Relaxed structures from a DFT study of Ti(NH)F3 adsorbed on N/Ti-terminated TiN(100)

They can include metastable forms and reference structures, such as a clean host or a free molecule. Learned potentials proposed many of the starting structures, and made any amorphous part.

A slab (F3HN49Ti49), relaxed in rev-vdW-DF2 with the first 48 atoms held:
102
Lattice="10.7848 0 0 -4.148 9.9552 0 0 0 22.5" pbc="T T F"
N 0.01 0 6
Ti 2.084 0.415 6
N 4.158 0.83 6
Ti 6.232 1.244 6
N 8.306 1.659 6
Ti -0.405 2.074 6
N 1.669 2.489 6
Ti 3.743 2.904 6
N 5.817 3.318 6
Ti 7.891 3.733 6
N -0.82 4.148 6
Ti 1.254 4.563 6
N 3.328 4.978 6
Ti 5.402 5.392 6
N 7.476 5.807 6
Ti -1.234 6.222 6
N 0.84 6.637 6
Ti 2.914 7.052 6
N 4.988 7.466 6
Ti 7.062 7.881 6
N -1.649 8.296 6
Ti 0.425 8.711 6
N 2.499 9.126 6
Ti 4.573 9.54 6
Ti 0.01 0 8.115
N 2.084 0.415 8.115
Ti 4.158 0.83 8.115
N 6.232 1.244 8.115
Ti 8.306 1.659 8.115
N -0.405 2.074 8.115
Ti 1.669 2.489 8.115
N 3.743 2.904 8.115
Ti 5.817 3.318 8.115
N 7.891 3.733 8.115
Ti -0.82 4.148 8.115
N 1.254 4.563 8.115
Ti 3.328 4.978 8.115
N 5.402 5.392 8.115
Ti 7.476 5.807 8.115
N -1.234 6.222 8.115
Ti 0.84 6.637 8.115
N 2.914 7.052 8.115
Ti 4.988 7.466 8.115
N 7.062 7.881 8.115
Ti -1.649 8.296 8.115
N 0.425 8.711 8.115
Ti 2.499 9.126 8.115
N 4.573 9.54 8.115
N 0.01 0.002 10.238
Ti 2.081 0.436 10.223
N 4.159 0.831 10.239
Ti 6.228 1.253 10.208
N 8.309 1.661 10.238
Ti -0.391 2.098 10.222
Ti 3.715 2.927 10.219
N 5.816 3.319 10.24
Ti 7.913 3.74 10.222
Ti 5.368 5.383 10.229
N 7.475 5.807 10.24
Ti -1.205 6.201 10.221
Ti 2.899 7.023 10.219
N 4.986 7.465 10.24
Ti 7.068 7.877 10.207
N -1.649 8.293 10.238
Ti 0.427 8.686 10.222
N 2.499 9.124 10.239
Ti 4.574 9.541 10.213
N 1.669 2.49 10.258
N -0.813 4.149 10.267
Ti 1.269 4.566 10.327
N 3.329 4.977 10.264
N 0.84 6.635 10.257
Ti 4.177 0.815 12.223
Ti 8.304 1.643 12.227
Ti 5.836 3.302 12.227
Ti 7.462 5.821 12.225
Ti 4.993 7.486 12.229
Ti -1.668 8.305 12.224
Ti 2.514 9.144 12.224
Ti 6.634 9.943 12.226
N -0.42 2.052 12.332
N 3.768 2.875 12.318
N -1.256 6.234 12.328
N 2.927 7.089 12.322
N 2.086 0.393 12.373
N 6.234 1.243 12.374
Ti 1.686 2.388 12.35
N 7.876 3.727 12.377
Ti -0.915 4.128 12.373
N 1.274 4.566 12.405
N 5.428 5.401 12.394
Ti 0.819 6.736 12.35
N 7.06 7.882 12.373
N 0.425 8.731 12.373
N 4.573 9.541 12.378
Ti 3.425 4.996 12.456
Ti 1.349 4.583 14.309
F 1.544 2.613 14.41
F -0.648 4.181 14.42
F 0.773 6.476 14.41
N 3.146 4.94 14.478
H 3.922 5.086 15.128

A slab (F3HN49Ti49), relaxed in rev-vdW-DF2 with the first 48 atoms held:
102
Lattice="10.7848 0 0 -4.148 9.9552 0 0 0 22.5" pbc="T T F"
N 0.01 0 6
Ti 2.084 0.415 6
N 4.158 0.83 6
Ti 6.232 1.244 6
N 8.306 1.659 6
Ti -0.405 2.074 6
N 1.669 2.489 6
Ti 3.743 2.904 6
N 5.817 3.318 6
Ti 7.891 3.733 6
N -0.82 4.148 6
Ti 1.254 4.563 6
N 3.328 4.978 6
Ti 5.402 5.392 6
N 7.476 5.807 6
Ti -1.234 6.222 6
N 0.84 6.637 6
Ti 2.914 7.052 6
N 4.988 7.466 6
Ti 7.062 7.881 6
N -1.649 8.296 6
Ti 0.425 8.711 6
N 2.499 9.126 6
Ti 4.573 9.54 6
Ti 0.01 0 8.115
N 2.084 0.415 8.115
Ti 4.158 0.83 8.115
N 6.232 1.244 8.115
Ti 8.306 1.659 8.115
N -0.405 2.074 8.115
Ti 1.669 2.489 8.115
N 3.743 2.904 8.115
Ti 5.817 3.318 8.115
N 7.891 3.733 8.115
Ti -0.82 4.148 8.115
N 1.254 4.563 8.115
Ti 3.328 4.978 8.115
N 5.402 5.392 8.115
Ti 7.476 5.807 8.115
N -1.234 6.222 8.115
Ti 0.84 6.637 8.115
N 2.914 7.052 8.115
Ti 4.988 7.466 8.115
N 7.062 7.881 8.115
Ti -1.649 8.296 8.115
N 0.425 8.711 8.115
Ti 2.499 9.126 8.115
N 4.573 9.54 8.115
N 0.01 0.001 10.239
Ti 2.083 0.387 10.221
N 4.157 0.827 10.24
Ti 6.234 1.249 10.215
N 8.306 1.658 10.239
Ti -0.41 2.088 10.223
N 1.669 2.489 10.241
Ti 3.741 2.912 10.211
N 5.818 3.32 10.237
Ti 7.905 3.735 10.219
Ti 1.231 4.585 10.218
N 3.321 4.977 10.24
Ti 5.403 5.39 10.213
N 7.484 5.809 10.248
Ti 2.874 7.038 10.232
N 4.984 7.467 10.239
Ti 7.089 7.883 10.218
Ti 0.405 8.683 10.218
N 2.495 9.125 10.242
Ti 4.581 9.544 10.211
N -0.82 4.151 10.263
Ti -1.207 6.23 10.313
N 0.84 6.637 10.256
N -1.648 8.29 10.262
Ti 10.781 0.003 12.23
Ti 4.167 0.843 12.227
Ti 8.295 1.654 12.232
Ti 1.683 2.476 12.226
Ti 5.811 3.307 12.227
Ti 3.34 4.966 12.23
Ti 7.412 5.793 12.236
Ti 4.974 7.475 12.224
Ti 2.503 9.142 12.229
N 7.87 3.724 12.347
N 1.275 4.535 12.318
N 7.038 7.88 12.343
N 0.436 8.745 12.32
N 2.083 0.428 12.371
N 6.23 1.245 12.378
N -0.404 2.059 12.374
N 3.743 2.902 12.376
Ti -0.805 4.074 12.352
N 5.402 5.39 12.379
Ti 0.905 6.649 12.426
N 2.942 7.059 12.378
Ti -1.663 8.367 12.354
N 4.57 9.54 12.375
N -1.243 6.219 12.484
F -0.923 4.293 14.383
F -1.687 8.122 14.383
N 0.776 6.624 14.46
Ti -0.996 6.269 14.562
H 1.502 6.773 15.165
F -1.771 6.114 16.183
